Relaxed point defects in Sr2AuIn5 (Cmcm)

Each is one defect in a periodic cell, named by the atoms that it adds and removes. Nearby atoms may have rearranged, and its site needn't be the most stable one. Unless it was free, the lattice is the bulk crystal's, which may come from another functional.

One In vacancy (Au6In29Sr12), relaxed in r2SCAN:
47
Lattice="0 0 10.2332 -7.1711 -9.2086 0 0 -18.4172 0" pbc="T T T"
In 0 -6.509 0.291
In -2.353 -15.8 0.357
In -4.818 -6.591 0.357
In -4.777 -21.94 1.101
In -2.394 -12.732 1.101
In 0 -3.488 1.112
Sr 0 -14.799 2.538
In 0 -10.804 2.488
Au 0 -8.104 2.516
In -2.373 -20.029 2.556
Sr -4.764 -14.846 2.575
In -4.798 -10.82 2.556
Sr -2.407 -5.637 2.575
Au -2.42 -17.297 2.692
Au -4.751 -8.088 2.692
In -4.826 -21.915 4.072
In -2.345 -12.707 4.072
In 0 -3.546 4.068
In 0 -6.592 4.806
In -2.188 -15.652 4.923
In -4.983 -6.443 4.923
Sr -4.642 -18.342 5.141
Sr -2.529 -9.133 5.141
Sr 0 -18.388 5.212
In 0 -11.596 5.338
In -2.39 -21.044 5.445
In -4.781 -11.835 5.445
In -4.749 -14.881 6.153
In -2.422 -5.672 6.153
Sr -4.826 -22.022 7.621
Sr -2.346 -12.814 7.621
Au -2.426 -19.439 7.692
In -2.292 -16.719 7.673
Au 0 -10.278 7.724
Au -4.745 -10.231 7.692
In 0 -7.558 7.667
In -4.879 -7.511 7.673
Sr 0 -3.592 7.695
In 0 -15.019 8.917
In -4.733 -14.941 9.116
In -2.438 -5.732 9.116
In -2.406 -21.069 9.909
In -4.765 -11.86 9.909
In 0 -11.938 9.898
Sr -4.79 -18.42 10.177
Sr -2.381 -9.212 10.177
Sr 0 -0.024 10.191
